Relaxed surfaces of Cu2Br3I (Imm2)

Miller indices refer to the conventional cell with roughly a = 3.9 Å, b = 7.8 Å, c = 12.8 Å. A slab's termination, or an adsorbate's site, needn't be the most stable one. Unless it was free, the lattice is the bulk crystal's, which may come from another functional.

A (001) slab (12 Br, 8 Cu and 4 I atoms), relaxed in r2SCAN with the first 8 atoms held:
24
Lattice="3.686 0 0 0 15.0323 0 0 0 24.1427" pbc="T T F"
Br 1.843 1.891 10.283
Br 1.843 5.647 10.282
Br 1.843 9.407 10.283
Br 1.843 13.163 10.282
I 1.843 3.77 13.86
I 1.843 11.286 13.86
Br 1.843 0.012 13.981
Br 1.843 7.528 13.981
I 0 0.011 7.138
I 0 7.527 7.138
Br 0 3.768 7.266
Br 0 11.285 7.266
Cu 0 1.957 8.794
Cu 0 5.579 8.794
Cu 0 9.473 8.794
Cu 0 13.095 8.794
Cu 1.843 1.819 15.512
Cu 1.843 5.719 15.512
Cu 1.843 9.336 15.512
Cu 1.843 13.235 15.512
Br 0 1.886 16.996
Br 0 5.655 16.995
Br 0 9.403 16.996
Br 0 13.171 16.995

A (015) slab (18 Br, 12 Cu and 6 I atoms, net moment 1.6 μB), relaxed in r2SCAN with the first 18 atoms held:
36
Lattice="3.686 0 0 1.843 19.9517 0 0 0 30.4158" pbc="T T F"
Cu 1.843 13.597 11.719
Br 3.686 9.627 11.885
Br 1.843 19.487 12.203
Cu 1.843 17.27 13.033
Br 3.686 13.164 13.15
I 3.686 3.114 13.355
Cu 3.686 0.722 14.25
Br 3.686 16.704 14.416
Br 3.686 6.612 14.735
Cu 3.686 4.395 15.565
Br 1.843 0.289 15.681
I 3.686 10.191 15.886
Cu 3.686 7.799 16.782
Br 1.843 3.829 16.948
Br 3.686 13.689 17.266
Cu 3.686 11.472 18.096
Br 1.843 7.366 18.213
I 3.686 17.268 18.418
Br 1.843 5.218 7.112
I 1.843 8.918 8.282
Cu 1.843 3.344 8.424
Br 3.686 2.128 9.127
Cu 1.843 6.515 9.16
Br 1.843 12.406 9.673
Cu 1.843 10.183 10.501
Br 3.686 6.006 10.564
I 1.843 15.994 10.82
Cu 3.686 14.878 19.316
Br 1.843 10.917 19.475
Br 1.843 0.787 19.86
Br 1.843 14.424 20.732
Cu 3.686 18.515 20.654
I 1.843 4.341 20.937
Cu 1.843 2.025 21.895
Br 1.843 17.942 22.026
Br 3.686 1.566 23.32

A (013) slab (12 Br, 8 Cu and 4 I atoms, net moment 1.4 μB), relaxed in r2SCAN with the first 9 atoms held:
24
Lattice="3.686 0 0 1.843 13.1287 0 0 0 29.3771" pbc="T T F"
Br 3.686 6.251 12.62
I 3.686 12.926 12.807
Cu 1.843 2.317 13.226
Br 3.686 3.024 14.543
Br 3.686 9.76 14.834
Cu 3.686 12.095 15.222
Br 1.843 12.923 16.467
I 3.686 6.469 16.654
Cu 3.686 8.989 17.073
Br 1.843 9.658 7.089
Cu 1.843 11.753 8.006
Br 3.686 13.082 8.46
I 1.843 6.249 8.945
Cu 1.843 8.775 9.348
Br 3.686 9.548 10.625
Br 1.843 3.1 10.991
Cu 1.843 5.441 11.369
Br 1.843 9.704 18.381
Br 3.686 3.337 18.737
Cu 3.686 5.672 19.088
Br 1.843 6.496 20.326
I 3.686 0.06 20.491
Cu 3.686 2.52 20.974
Br 1.843 3.245 22.285
